Relaxed structures: Pm-3m PdCu3(110) on Ia-3 In2O3(110)

4 cells of PdCu3(110) on 1 of In2O3(110), with [1-1-2] along [1-1-1]; the film is strained by −2.1% and −2.1% in the plane and +2.2% along its normal. The learned potential PET-MAD placed the film on the substrate, for up to three pairs of terminations. DFT then relaxed up to 6 Å on each side of the interface, with the rest of the substrate held and the rest of the film rigid, and the same atoms of each slab alone.

The interface (60 Cu, 48 In, 72 O and 20 Pd atoms), relaxed in r2SCAN+rVV10:
200
Lattice="8.7904 0 0 -2.9301 8.2877 0 0 0 48" pbc="T T F"
O 0.902 1.306 7.31
O 0.32 7.02 7.302
O 5.418 1.057 7.41
In 4.798 3.086 7.526
O 3.664 4.838 7.48
In 7.545 1.299 7.61
O 6.845 3.385 7.556
In 1.691 5.518 7.576
O 5 7.516 7.6
In -1.684 7.495 7.748
In 4.213 0.156 8.927
O 0.865 4.147 8.891
O 3.604 2.319 9.047
In 1.469 2.082 9.225
O 6.551 5.867 9.178
In 4.423 6.233 9.166
O 2.29 6.598 9.322
In -1.246 4.022 9.474
O 2.134 0.012 9.577
O -0.659 1.901 9.608
In 1.678 5.042 10.811
O 5.002 0.757 10.866
O 3.889 4.952 10.886
O 5.015 7.529 10.871
In -1.663 6.976 11.036
In 4.196 2.835 11.074
O 6.278 3.258 11.138
O 1.969 2.919 11.201
O -0.416 5.165 11.187
In 7.112 1.171 11.297
O -0.69 8.175 12.5
O 1.973 6.181 12.564
In 4.199 6.355 12.583
In 4.395 0 12.824
O -0.429 2.224 12.76
In -1.465 4.144 12.824
O 6.29 6.064 12.888
O 6.55 0.113 13.147
In 1.661 1.933 13.064
O 3.887 2.107 13.083
In -1.269 7.113 14.377
O 6.29 3.129 14.455
O -0.429 5.049 14.518
O 3.887 5.387 14.458
In 7.522 1.314 14.618
In 1.661 5.458 14.618
O 1.973 3.35 14.718
O 0.853 0.757 14.782
O 0.853 7.533 14.778
In 4.199 3.247 14.859
O 3.783 8.286 16.089
In 7.129 4.283 16.172
O -2.24 6.439 16.153
O 3.62 1.735 16.349
In 1.465 2.072 16.413
In 4.395 6.216 16.413
O -0.69 2.408 16.476
O 5.007 4.146 16.736
O 2.24 5.992 16.672
In 1.661 8.149 16.653
In 7.522 0.897 17.966
O 2.077 3.387 18.043
O -0.853 4.899 18.047
O 0.957 0.794 18.107
In 4.199 2.83 18.207
In -1.662 6.974 18.207
O 0.429 7.383 18.307
O 5.431 1.015 18.37
In 1.269 5.319 18.447
O 4.903 7.044 18.367
O 7.833 2.037 19.742
O 5.17 4.031 19.678
In 1.269 2.211 19.761
O 2.501 6.368 19.937
In 4.395 0 20.001
In -1.465 4.144 20.001
O 3.36 1.92 20.065
In 4.592 6.077 20.242
O 0.69 4.257 20.324
O -1.973 6.25 20.261
O 0.957 1.243 21.636
In 4.592 2.969 21.555
O 0.429 7.272 21.632
O 5.431 0.905 21.696
In 7.522 1.314 21.796
In 1.661 5.458 21.796
O 4.903 7.494 21.895
O 6.713 3.389 21.955
O 3.783 4.901 21.959
In -1.661 7.391 22.036
In 4.185 0.133 23.332
O 3.611 2.288 23.312
O 0.855 4.144 23.278
O 6.567 5.89 23.538
In 1.462 2.066 23.587
In 4.402 6.217 23.563
O 2.234 6.556 23.648
O 8.103 1.859 23.819
In -1.263 4.019 23.826
O 2.071 0 23.938
In 1.654 5.039 25.141
O 4.974 0.758 25.209
O 3.855 4.937 25.227
O 4.992 7.527 25.183
In 4.223 2.853 25.338
In -1.659 6.986 25.429
O 2.009 2.891 25.537
O 6.313 3.24 25.472
In 7.103 1.158 25.553
O -0.418 5.16 25.588
O 2.003 6.188 26.935
In 4.164 6.348 26.85
O -0.7 8.238 26.929
O -0.439 2.098 26.994
O 6.184 5.94 27.091
In 1.445 8.287 27.141
In -1.406 4.075 27.191
O 6.524 0.12 27.427
In 1.643 2.012 27.404
O 4.097 2.275 27.43
Cu 7.734 1.429 28.823
Cu 4.821 3.556 28.803
Cu 1.905 5.639 28.869
Cu -1.019 7.727 28.899
Cu 0.496 3.719 29.111
Cu 6.328 5.781 29.051
Cu 3.492 1.605 29.229
Cu 3.467 7.781 29.238
Pd 7.016 3.583 30.111
Pd 1.156 1.533 30.185
Pd 4.118 5.602 30.221
Cu -0.303 5.686 30.242
Pd 1.174 7.707 30.242
Cu 5.621 1.51 30.342
Cu 2.621 3.621 30.258
Cu 5.613 7.735 30.312
Cu 7.761 1.498 31.533
Cu 4.832 3.539 31.533
Cu 1.889 5.624 31.527
Cu -1.036 7.719 31.536
Cu 3.343 1.471 31.626
Cu 0.399 3.559 31.601
Cu 6.297 5.617 31.558
Cu 3.36 7.662 31.632
Cu 1.148 1.484 32.889
Pd 5.558 1.477 32.922
Pd 2.622 3.556 32.9
Cu 7.012 3.554 32.866
Pd -0.308 5.63 32.898
Cu 4.102 5.606 32.897
Cu 1.156 7.688 32.909
Pd 5.562 7.691 32.916
Cu 3.358 1.48 34.213
Cu 7.754 1.48 34.213
Cu 0.428 3.552 34.213
Cu 4.823 3.552 34.213
Cu 1.893 5.624 34.213
Cu 6.288 5.624 34.213
Cu -1.037 7.696 34.213
Cu 3.358 7.696 34.213
Pd 1.161 1.48 35.537
Cu 5.556 1.48 35.537
Cu 2.626 3.552 35.537
Pd 7.021 3.552 35.537
Cu -0.304 5.624 35.537
Pd 4.091 5.624 35.537
Pd 1.161 7.696 35.537
Cu 5.556 7.696 35.537
Cu 3.358 1.48 36.828
Cu 7.754 1.482 36.831
Cu 0.428 3.552 36.828
Cu 4.824 3.554 36.831
Cu 1.894 5.626 36.831
Cu 6.288 5.624 36.828
Cu -1.036 7.698 36.831
Cu 3.358 7.696 36.828
Pd 5.556 1.48 38.128
Pd 2.626 3.552 38.128
Pd -0.304 5.623 38.128
Pd 5.556 7.695 38.128
Cu 1.16 1.48 38.15
Cu 7.02 3.552 38.15
Cu 4.09 5.624 38.15
Cu 1.16 7.696 38.15
Cu 3.354 1.475 39.473
Cu 7.758 1.487 39.471
Cu 0.424 3.547 39.473
Cu 4.828 3.559 39.471
Cu 1.898 5.631 39.471
Cu 6.284 5.619 39.473
Cu -1.032 7.703 39.471
Cu 3.354 7.691 39.473
Cu 5.555 1.48 40.66
Cu 2.625 3.552 40.66
Cu -0.305 5.624 40.66
Cu 5.555 7.696 40.66
Pd 1.159 1.481 40.765
Pd 7.019 3.553 40.765
Pd 4.089 5.624 40.765
Pd 1.159 7.696 40.765

The strained slab of Pm-3m PdCu3(110) alone (60 Cu and 20 Pd atoms), relaxed in r2SCAN+rVV10:
80
Lattice="8.7904 0 0 -2.9301 8.2877 0 0 0 25.6" pbc="T T F"
Cu 3.396 1.535 6.915
Cu 7.734 1.454 6.915
Cu 4.804 3.526 6.915
Cu 0.466 3.607 6.915
Cu 1.874 5.598 6.915
Cu 6.326 5.678 6.915
Cu -1.056 7.67 6.915
Cu 3.396 7.75 6.915
Pd 1.17 1.495 8.102
Cu 5.565 1.494 8.111
Cu 2.635 3.567 8.111
Pd 7.03 3.567 8.102
Cu -0.295 5.638 8.111
Pd 4.1 5.638 8.102
Pd 1.17 7.71 8.102
Cu 5.565 7.71 8.111
Cu 3.365 1.491 9.447
Cu 7.765 1.498 9.447
Cu 0.435 3.563 9.447
Cu 4.835 3.57 9.447
Cu 1.905 5.641 9.447
Cu 6.295 5.635 9.447
Cu -1.025 7.713 9.447
Cu 3.365 7.707 9.447
Cu 1.17 1.494 10.773
Pd 5.565 1.494 10.775
Pd 2.635 3.566 10.775
Cu 7.03 3.566 10.773
Pd -0.295 5.638 10.775
Cu 4.1 5.638 10.773
Cu 1.17 7.71 10.773
Pd 5.565 7.71 10.775
Cu 3.367 1.494 12.085
Cu 7.763 1.494 12.085
Cu 0.437 3.566 12.085
Cu 4.832 3.566 12.085
Cu 1.902 5.638 12.085
Cu 6.298 5.638 12.085
Cu -1.028 7.709 12.085
Cu 3.368 7.709 12.085
Pd 1.17 1.494 13.409
Cu 5.565 1.494 13.409
Cu 2.635 3.566 13.409
Pd 7.03 3.566 13.409
Cu -0.295 5.638 13.409
Pd 4.1 5.638 13.409
Pd 1.17 7.709 13.409
Cu 5.565 7.709 13.409
Cu 3.367 1.494 14.7
Cu 7.764 1.496 14.703
Cu 0.437 3.566 14.7
Cu 4.833 3.568 14.703
Cu 1.903 5.64 14.703
Cu 6.297 5.638 14.7
Cu -1.027 7.712 14.703
Cu 3.367 7.71 14.7
Cu 1.169 1.494 16.022
Pd 5.565 1.493 16
Pd 2.635 3.565 16
Cu 7.029 3.566 16.022
Pd -0.295 5.637 16
Cu 4.099 5.638 16.022
Cu 1.169 7.709 16.022
Pd 5.565 7.709 16
Cu 3.363 1.488 17.345
Cu 7.768 1.501 17.344
Cu 0.433 3.56 17.345
Cu 4.838 3.573 17.344
Cu 1.907 5.645 17.344
Cu 6.294 5.632 17.345
Cu -1.023 7.717 17.344
Cu 3.363 7.704 17.345
Cu 5.564 1.494 18.533
Cu 2.634 3.565 18.533
Cu -0.296 5.637 18.533
Cu 5.564 7.709 18.533
Pd 1.168 1.494 18.637
Pd 7.028 3.566 18.637
Pd 4.098 5.638 18.637
Pd 1.168 7.71 18.637

The interface (60 Cu, 48 In, 72 O and 20 Pd atoms), relaxed in r2SCAN+rVV10:
200
Lattice="8.7904 0 0 -2.9301 8.2877 0 0 0 48" pbc="T T F"
O 5.238 4.043 7.217
O 7.971 2.082 7.275
O 3.271 1.745 7.447
O 2.665 6.654 7.446
In 1.256 2.319 7.515
In -1.455 4.167 7.637
In 1.458 8.286 7.629
O 0.714 4.318 7.729
O -2.014 6.248 7.749
In 4.649 6.015 7.806
In 4.574 2.972 8.958
O 0.418 7.234 9.143
O 5.415 0.959 9.202
O 0.979 1.196 9.239
In 1.666 5.467 9.219
In 7.533 1.316 9.293
O 3.728 4.884 9.448
O 4.901 7.501 9.442
O 6.699 3.355 9.524
In -1.678 7.342 9.539
O 0.862 4.142 10.738
O 3.621 2.295 10.798
In 4.191 0.141 10.875
O 6.532 5.861 11.042
In 1.471 2.06 11.136
In 4.378 6.213 11.102
O 2.234 6.554 11.137
O 8.112 1.843 11.37
In -1.255 3.996 11.351
O -0.832 8.263 11.423
In 1.661 5.041 12.643
O 5.007 0.755 12.724
O 5.007 7.531 12.72
O 3.887 4.938 12.784
In 4.199 2.83 12.884
In -1.662 6.974 12.884
O 1.973 2.9 13.044
O 6.29 3.239 12.984
O -0.429 5.159 13.047
In 7.129 1.175 13.124
O 1.973 6.181 14.419
In 4.199 6.355 14.438
O -0.69 8.175 14.355
O -0.429 2.224 14.614
In 4.395 0 14.678
In -1.465 4.144 14.678
O 6.29 6.064 14.742
In 1.661 1.933 14.919
O 3.887 2.107 14.938
O 6.55 0.113 15.002
In -1.269 7.113 16.232
O 6.29 3.129 16.309
O 3.887 5.387 16.313
O -0.429 5.049 16.373
In 7.522 1.314 16.473
In 1.661 5.458 16.473
O 0.853 0.757 16.636
O 1.973 3.35 16.572
O 0.853 7.533 16.632
In 4.199 3.247 16.713
O 3.783 8.286 17.944
In 7.129 4.283 18.026
O -2.24 6.439 18.007
O 3.62 1.735 18.203
In 1.465 2.072 18.267
O -0.69 2.408 18.331
In 4.395 6.216 18.267
O 2.24 5.992 18.526
In 1.661 8.149 18.508
O 5.007 4.146 18.59
In 7.522 0.897 19.821
O 2.077 3.387 19.898
O -0.853 4.899 19.901
O 0.957 0.794 19.962
In 4.199 2.83 20.061
In -1.662 6.974 20.061
O 5.431 1.015 20.225
O 4.903 7.044 20.221
O 0.429 7.383 20.161
In 1.269 5.319 20.302
O 5.17 4.031 21.532
O 7.833 2.037 21.596
In 1.269 2.211 21.615
O 2.501 6.368 21.792
In 4.395 0 21.856
O 3.36 1.92 21.919
In -1.465 4.144 21.856
In 4.592 6.077 22.096
O -1.973 6.25 22.115
O 0.69 4.257 22.179
In 4.605 2.973 23.387
O 5.435 0.902 23.539
O 0.951 1.21 23.467
O 0.424 7.276 23.49
In 7.515 1.305 23.634
In 1.675 5.466 23.63
O 6.72 3.396 23.8
O 3.794 4.903 23.824
O 4.899 7.486 23.756
In -1.669 7.369 23.901
O 3.605 2.26 25.112
O 0.854 4.135 25.079
In 4.202 0.129 25.199
In 1.45 2.055 25.378
O 6.553 5.925 25.427
In 4.401 6.214 25.477
O 2.245 6.564 25.493
O 8.105 1.851 25.678
In -1.267 4.046 25.666
O 2.093 0.017 25.791
In 1.664 5.022 26.913
O 5.014 0.788 27.087
In 4.178 2.818 27.111
O 3.787 4.904 27.099
O 4.997 7.506 27.075
O 6.256 3.258 27.18
O 1.982 2.837 27.296
O -0.362 5.285 27.294
In -1.642 7.095 27.3
In 7.144 1.169 27.423
Cu 4.859 7.045 29.04
Cu 4.821 0.758 29.065
Cu 0.555 0.931 29.137
Cu 6.414 3.095 29.143
Cu -0.901 4.946 29.142
Cu 3.51 5.076 29.08
Cu 0.581 7.077 29.142
Cu 1.92 2.868 29.185
Pd -1.674 7.096 30.228
Pd 7.099 0.903 30.261
Pd 4.188 2.929 30.311
Cu 2.732 0.845 30.369
Cu -0.212 2.944 30.403
Pd 1.305 5.01 30.37
Cu 5.648 5.049 30.376
Cu 2.739 7.081 30.358
Cu 4.925 0.86 31.636
Cu 3.478 5.004 31.646
Cu 4.923 7.104 31.626
Cu 0.516 0.856 31.676
Cu 1.999 2.926 31.675
Cu 6.373 2.945 31.656
Cu -0.945 5.026 31.65
Cu 0.512 7.074 31.675
Pd 2.724 0.861 33.002
Cu 7.111 0.867 32.974
Pd -0.214 2.939 33.007
Cu 4.193 2.936 32.993
Cu 1.258 5.006 33.002
Pd 5.649 5.014 33.004
Cu -1.68 7.084 32.964
Pd 2.726 7.08 32.996
Cu 0.524 0.866 34.304
Cu 4.919 0.866 34.304
Cu 1.989 2.938 34.304
Cu 6.384 2.938 34.304
Cu -0.941 5.01 34.304
Cu 3.454 5.01 34.304
Cu 0.524 7.082 34.304
Cu 4.919 7.082 34.304
Cu 2.721 0.866 35.628
Pd 7.117 0.866 35.628
Cu -0.209 2.938 35.628
Pd 4.187 2.938 35.628
Pd 1.256 5.01 35.628
Cu 5.652 5.01 35.628
Pd -1.674 7.082 35.628
Cu 2.721 7.082 35.628
Cu 0.524 0.866 36.92
Cu 4.92 0.868 36.922
Cu 1.99 2.94 36.922
Cu 6.384 2.938 36.92
Cu -0.94 5.012 36.922
Cu 3.454 5.01 36.92
Cu 0.524 7.082 36.92
Cu 4.92 7.084 36.922
Pd 2.722 0.866 38.219
Cu 7.116 0.866 38.241
Pd -0.208 2.938 38.219
Cu 4.186 2.938 38.241
Cu 1.256 5.01 38.241
Pd 5.652 5.01 38.219
Cu -1.675 7.082 38.241
Pd 2.722 7.082 38.219
Cu 0.52 0.861 39.564
Cu 4.924 0.874 39.563
Cu 1.994 2.945 39.563
Cu 6.38 2.933 39.564
Cu -0.936 5.017 39.563
Cu 3.45 5.005 39.564
Cu 0.52 7.077 39.564
Cu 4.924 7.089 39.563
Cu 2.721 0.866 40.752
Cu -0.209 2.938 40.752
Cu 5.651 5.01 40.752
Cu 2.721 7.082 40.752
Pd 7.115 0.867 40.856
Pd 4.185 2.939 40.856
Pd 1.255 5.011 40.856
Pd -1.676 7.082 40.856

The strained slab of Pm-3m PdCu3(110) alone (60 Cu and 20 Pd atoms), relaxed in r2SCAN+rVV10:
80
Lattice="8.7904 0 0 -2.9301 8.2877 0 0 0 25.6" pbc="T T F"
Pd 0.519 0.881 6.934
Pd 6.38 2.953 6.934
Pd 3.449 5.025 6.934
Pd 0.52 7.096 6.934
Cu 4.914 0.881 7.048
Cu 1.983 2.954 7.049
Cu -0.945 5.024 7.048
Cu 4.914 7.097 7.048
Cu 2.71 0.872 8.233
Cu 7.119 0.89 8.233
Cu -0.22 2.944 8.235
Cu 4.189 2.963 8.233
Cu 1.259 5.035 8.234
Cu 5.641 5.016 8.233
Cu -1.671 7.106 8.233
Cu 2.711 7.088 8.234
Cu 0.52 0.882 9.532
Cu 6.38 2.954 9.532
Cu 3.45 5.026 9.532
Cu 0.52 7.098 9.532
Pd 4.915 0.882 9.578
Pd 1.985 2.954 9.578
Pd -0.945 5.026 9.578
Pd 4.916 7.098 9.578
Cu 2.717 0.881 10.887
Cu 7.114 0.883 10.886
Cu -0.213 2.954 10.887
Cu 4.183 2.954 10.887
Cu 1.253 5.027 10.886
Cu 5.647 5.025 10.886
Cu -1.677 7.098 10.887
Cu 2.718 7.097 10.887
Pd 0.52 0.882 12.195
Cu 4.915 0.882 12.195
Cu 1.985 2.954 12.195
Pd 6.38 2.954 12.195
Cu -0.945 5.026 12.195
Pd 3.45 5.026 12.195
Pd 0.52 7.098 12.195
Cu 4.915 7.098 12.195
Cu 2.718 0.882 13.519
Cu 7.113 0.882 13.519
Cu -0.212 2.954 13.519
Cu 4.183 2.954 13.519
Cu 1.253 5.026 13.519
Cu 5.648 5.026 13.519
Cu -1.677 7.098 13.519
Cu 2.718 7.098 13.519
Cu 0.521 0.882 14.815
Pd 4.917 0.882 14.811
Pd 1.986 2.954 14.811
Cu 6.381 2.954 14.815
Pd -0.944 5.026 14.811
Cu 3.451 5.026 14.815
Cu 0.521 7.098 14.815
Pd 4.917 7.098 14.811
Cu 2.716 0.879 16.115
Cu 7.116 0.886 16.116
Cu -0.215 2.951 16.115
Cu 4.185 2.958 16.116
Cu 1.255 5.03 16.116
Cu 5.646 5.023 16.115
Cu -1.675 7.102 16.116
Cu 2.716 7.095 16.115
Pd 0.52 0.883 17.476
Cu 4.915 0.883 17.454
Cu 1.985 2.955 17.454
Pd 6.38 2.955 17.476
Cu -0.945 5.027 17.454
Pd 3.45 5.027 17.476
Pd 0.52 7.099 17.476
Cu 4.915 7.099 17.454
Cu 7.084 0.843 18.641
Cu 2.745 0.923 18.641
Cu 4.154 2.915 18.641
Cu -0.185 2.995 18.641
Cu 1.224 4.987 18.641
Cu 5.675 5.067 18.641
Cu -1.707 7.059 18.641
Cu 2.745 7.139 18.641
